Relaxed surfaces of CuGeAsSe (R3m)

Miller indices refer to the conventional cell with roughly a = 4.0 Å, c = 19.5 Å. A slab's termination, or an adsorbate's site, needn't be the most stable one. Unless it was free, the lattice is the bulk crystal's, which may come from another functional.

A (0001) slab with CO2H added as an adsorbate (As6CCu6Ge6HO2Se6), relaxed in r2SCAN with the first 12 atoms held:
28
Lattice="0 6.8387 0 -5.9225 3.4194 0 0 0 24.6635" pbc="T T F"
As -1.974 1.14 5.791
As -3.948 4.559 5.791
As 0 4.559 5.791
Ge 0 0 6.839
Ge -1.974 3.419 6.839
Ge -3.948 6.839 6.839
Se 0 0 9.229
Se -1.974 3.419 9.229
Se -3.948 6.839 9.229
Cu -3.948 2.28 9.902
Cu 0 2.28 9.902
Cu -1.974 5.699 9.902
As -3.947 2.388 12.349
As -5.861 5.655 12.265
As -2.037 5.654 12.27
Ge -0.009 4.533 13.222
Ge -1.961 7.954 13.224
Ge -3.954 4.677 13.671
Se -5.88 7.676 15.637
Se -1.984 7.682 15.64
Cu -3.93 6.264 15.705
Cu -2.004 3.174 16.068
Cu -5.871 10.002 16.095
Se -3.935 4.202 16.945
C -3.899 4.147 18.924
O -2.641 4.34 19.347
O -4.853 3.985 19.626
H -2.663 4.328 20.318

A (0001) slab with CO2H added as an adsorbate (As6CCu6Ge6HO2Se6), relaxed in r2SCAN with the first 12 atoms held:
28
Lattice="0 6.8387 0 -5.9225 3.4194 0 0 0 24.6635" pbc="T T F"
As -1.974 1.14 5.791
As -3.948 4.559 5.791
As 0 4.559 5.791
Ge 0 0 6.839
Ge -1.974 3.419 6.839
Ge -3.948 6.839 6.839
Se 0 0 9.229
Se -1.974 3.419 9.229
Se -3.948 6.839 9.229
Cu -3.948 2.28 9.902
Cu 0 2.28 9.902
Cu -1.974 5.699 9.902
As -3.957 2.285 12.281
As 0 2.272 12.267
As -1.967 5.704 12.267
Ge -1.969 1.138 13.303
Ge -3.956 4.568 13.314
Ge -0.011 4.563 13.315
Se -1.943 1.124 15.708
Se -4.017 4.554 15.72
Se -0.028 4.624 15.72
Cu -2.001 3.431 15.84
Cu -3.97 6.859 15.84
Cu -0.033 0.022 16.551
C -5.484 3.173 18.408
O -4.307 2.504 18.6
O -0.225 6.967 19.343
H -4.171 2.425 19.562

A (0001) slab with CO2H added as an adsorbate (As6CCu6Ge6HO2Se6), relaxed in r2SCAN with the first 12 atoms held:
28
Lattice="0 6.8387 0 -5.9225 3.4194 0 0 0 24.6635" pbc="T T F"
As -1.974 1.14 5.791
As -3.948 4.559 5.791
As 0 4.559 5.791
Ge 0 0 6.839
Ge -1.974 3.419 6.839
Ge -3.948 6.839 6.839
Se 0 0 9.229
Se -1.974 3.419 9.229
Se -3.948 6.839 9.229
Cu -3.948 2.28 9.902
Cu 0 2.28 9.902
Cu -1.974 5.699 9.902
As -5.891 5.713 12.263
As -1.974 5.659 12.299
As -3.98 9.132 12.263
Ge -1.974 1.152 13.201
Ge -3.969 4.548 13.372
Ge -5.902 7.968 13.372
Se -1.974 1.181 15.542
Cu -1.974 3.48 15.805
Se -4.04 4.537 15.779
Se -5.831 7.956 15.779
Cu -3.818 6.821 16.393
Cu -0.13 6.821 16.393
O -3.112 6.7 18.24
O -0.836 6.7 18.24
C -1.974 6.674 18.774
H -1.974 6.62 19.876

A (0001) slab with CO2H added as an adsorbate (As6CCu6Ge6HO2Se6), relaxed in r2SCAN with the first 12 atoms held:
28
Lattice="0 6.8387 0 -5.9225 3.4194 0 0 0 24.6635" pbc="T T F"
As -1.974 1.14 5.791
As -3.948 4.559 5.791
As 0 4.559 5.791
Ge 0 0 6.839
Ge -1.974 3.419 6.839
Ge -3.948 6.839 6.839
Se 0 0 9.229
Se -1.974 3.419 9.229
Se -3.948 6.839 9.229
Cu -3.948 2.28 9.902
Cu 0 2.28 9.902
Cu -1.974 5.699 9.902
As -3.946 2.285 12.263
As 0 2.282 12.296
As -1.977 5.704 12.263
Ge -3.936 4.549 13.319
Ge 0 4.587 13.306
Ge -1.987 7.968 13.319
Se -3.934 4.483 15.706
Se 0 4.642 15.689
Se -1.988 7.902 15.706
Cu -1.902 3.359 15.957
Cu -4.021 6.778 15.957
Cu 0 0.016 16.477
O 0 2.611 17.941
O 0 0.404 18.371
C 0 1.634 18.708
H 0 1.803 19.799
